Relaxed surfaces of LaBiPb6 (Fm-3m)

Miller indices refer to the conventional cell with roughly a = 10.0 Å. A slab's termination, or an adsorbate's site, needn't be the most stable one. Unless it was free, the lattice is the bulk crystal's, which may come from another functional.

A (111) slab (2 Bi, 2 La and 12 Pb atoms), relaxed in RPBE with the first 8 atoms held:
16
Lattice="7.1902 0 0 -3.5951 6.2269 0 0 0 24.4461" pbc="T T F"
Pb 1.798 1.038 10.755
Pb 5.393 1.038 10.755
La 0 4.151 10.755
Pb 3.595 4.151 10.755
Bi 0 0 13.691
Pb 3.595 0 13.691
Pb -1.798 3.113 13.691
Pb 1.798 3.113 13.691
Pb 0 1.967 7.888
Pb -1.892 5.243 7.888
Pb 1.892 5.243 7.888
Bi 3.595 2.076 7.974
La 3.595 2.076 16.381
Pb 0 1.944 16.518
Pb -1.912 5.255 16.518
Pb 1.912 5.255 16.518

A (111) slab (2 Bi, 2 La and 12 Pb atoms), relaxed in RPBE with the first 8 atoms held:
16
Lattice="7.1902 0 0 -3.5951 6.2269 0 0 0 24.4461" pbc="T T F"
Pb 0 1.967 6.638
Pb -1.892 5.243 6.638
Pb 1.892 5.243 6.638
Bi 3.595 2.076 6.724
Pb 1.798 1.038 9.505
Pb 5.393 1.038 9.505
La 0 4.151 9.505
Pb 3.595 4.151 9.505
Pb -1.74 3.147 12.374
Pb 1.74 3.147 12.374
Pb 0 6.161 12.374
Bi 0 0 12.906
La 3.595 2.076 15.023
Pb 0 2.003 15.457
Pb -1.86 5.225 15.457
Pb 1.86 5.225 15.457

A (111) slab (2 Bi, 2 La and 12 Pb atoms), relaxed in RPBE with the first 8 atoms held:
16
Lattice="7.1902 0 0 -3.5951 6.2269 0 0 0 24.4461" pbc="T T F"
Pb 0 1.944 6.679
Pb -1.912 5.255 6.679
Pb 1.912 5.255 6.679
La 3.595 2.076 6.815
Bi 0 0 9.505
Pb 3.595 0 9.505
Pb -1.798 3.113 9.505
Pb 1.798 3.113 9.505
La 0 4.151 12.258
Pb 1.838 1.061 12.656
Pb 5.352 1.061 12.656
Pb 3.595 4.104 12.656
Pb 0 2.027 15.38
Bi 3.595 2.076 15.424
Pb -1.84 5.213 15.38
Pb 1.84 5.213 15.38

A (111) slab with H added as an adsorbate (2 Bi, 1 H, 2 La and 12 Pb atoms), relaxed in RPBE with the first 8 atoms held:
17
Lattice="7.1902 0 0 -3.5951 6.2269 0 0 0 24.4461" pbc="T T F"
Pb 0 1.944 6.679
Pb -1.912 5.255 6.679
Pb 1.912 5.255 6.679
La 3.595 2.076 6.815
Bi 0 0 9.505
Pb 3.595 0 9.505
Pb -1.798 3.113 9.505
Pb 1.798 3.113 9.505
La 0.011 4.157 12.266
Pb 1.774 1.026 12.498
Pb 5.424 1.008 12.541
Pb 3.598 4.202 12.55
Pb -0.037 2.057 15.329
Pb -1.822 5.226 15.315
Pb 1.862 5.198 15.349
Bi 3.722 2.299 15.93
H 3.784 2.427 17.766

A (111) slab with H added as an adsorbate (2 Bi, 1 H, 2 La and 12 Pb atoms), relaxed in RPBE with the first 8 atoms held:
17
Lattice="7.1902 0 0 -3.5951 6.2269 0 0 0 24.4461" pbc="T T F"
Pb 0 1.944 6.679
Pb -1.912 5.255 6.679
Pb 1.912 5.255 6.679
La 3.595 2.076 6.815
Bi 0 0 9.505
Pb 3.595 0 9.505
Pb -1.798 3.113 9.505
Pb 1.798 3.113 9.505
La -0.147 4.221 12.352
Pb 1.805 1.147 12.543
Pb 3.492 4.066 12.62
Pb 5.338 1.056 12.713
H -1.418 5.018 14.074
Pb 0.225 1.879 15.418
Bi 3.77 2.063 15.433
Pb 2.042 5.181 15.452
Pb -1.414 4.892 16.016

A (111) slab with H added as an adsorbate (2 Bi, 1 H, 2 La and 12 Pb atoms), relaxed in RPBE with the first 8 atoms held:
17
Lattice="7.1902 0 0 -3.5951 6.2269 0 0 0 24.4461" pbc="T T F"
Pb 0 1.967 6.638
Pb -1.892 5.243 6.638
Pb 1.892 5.243 6.638
Bi 3.595 2.076 6.724
Pb 1.798 1.038 9.505
Pb 5.393 1.038 9.505
La 0 4.151 9.505
Pb 3.595 4.151 9.505
Pb 1.815 3.267 12.361
Pb 0.142 6.165 12.361
Pb -1.781 3.123 12.738
Bi 0.395 0.228 12.797
La 3.109 1.795 15.172
Pb 1.337 4.923 15.285
Pb -0.548 1.705 15.622
Pb -2.393 4.9 15.622
H 4.658 2.689 16.585

A (111) slab with CO added as an adsorbate (2 Bi, 1 C, 2 La, 1 O and 12 Pb atoms), relaxed in RPBE with the first 8 atoms held:
18
Lattice="7.1902 0 0 -3.5951 6.2269 0 0 0 24.4461" pbc="T T F"
Pb 0 1.967 6.638
Pb -1.892 5.243 6.638
Pb 1.892 5.243 6.638
Bi 3.595 2.076 6.724
Pb 1.798 1.038 9.505
Pb 5.393 1.038 9.505
La 0 4.151 9.505
Pb 3.595 4.151 9.505
Pb 1.775 3.236 12.343
Pb 0.096 6.145 12.343
Pb 5.386 3.109 12.685
Bi 0.279 0.16 13.002
La 3.009 1.735 15.161
Pb 1.348 4.928 15.285
Pb -0.564 1.799 15.691
Pb -2.318 4.837 15.692
C 3.754 2.159 17.696
O 4.022 2.312 18.808

A (111) slab (2 Bi, 2 La and 12 Pb atoms), relaxed in RPBE with the first 8 atoms held:
16
Lattice="7.1902 0 0 -3.5951 6.2269 0 0 0 24.4461" pbc="T T F"
Pb 0 1.967 6.638
Pb -1.892 5.243 6.638
Pb 1.892 5.243 6.638
Bi 3.595 2.076 6.724
Pb 1.798 1.038 9.505
Pb 5.393 1.038 9.505
La 0 4.151 9.505
Pb 3.595 4.151 9.505
Pb 1.742 3.197 12.327
Pb 0.046 6.137 12.327
Pb 5.367 3.098 12.68
Bi 0.237 0.135 13.044
La 2.994 1.727 15.103
Pb 1.324 4.914 15.278
Pb -0.572 1.791 15.697
Pb -2.33 4.834 15.698
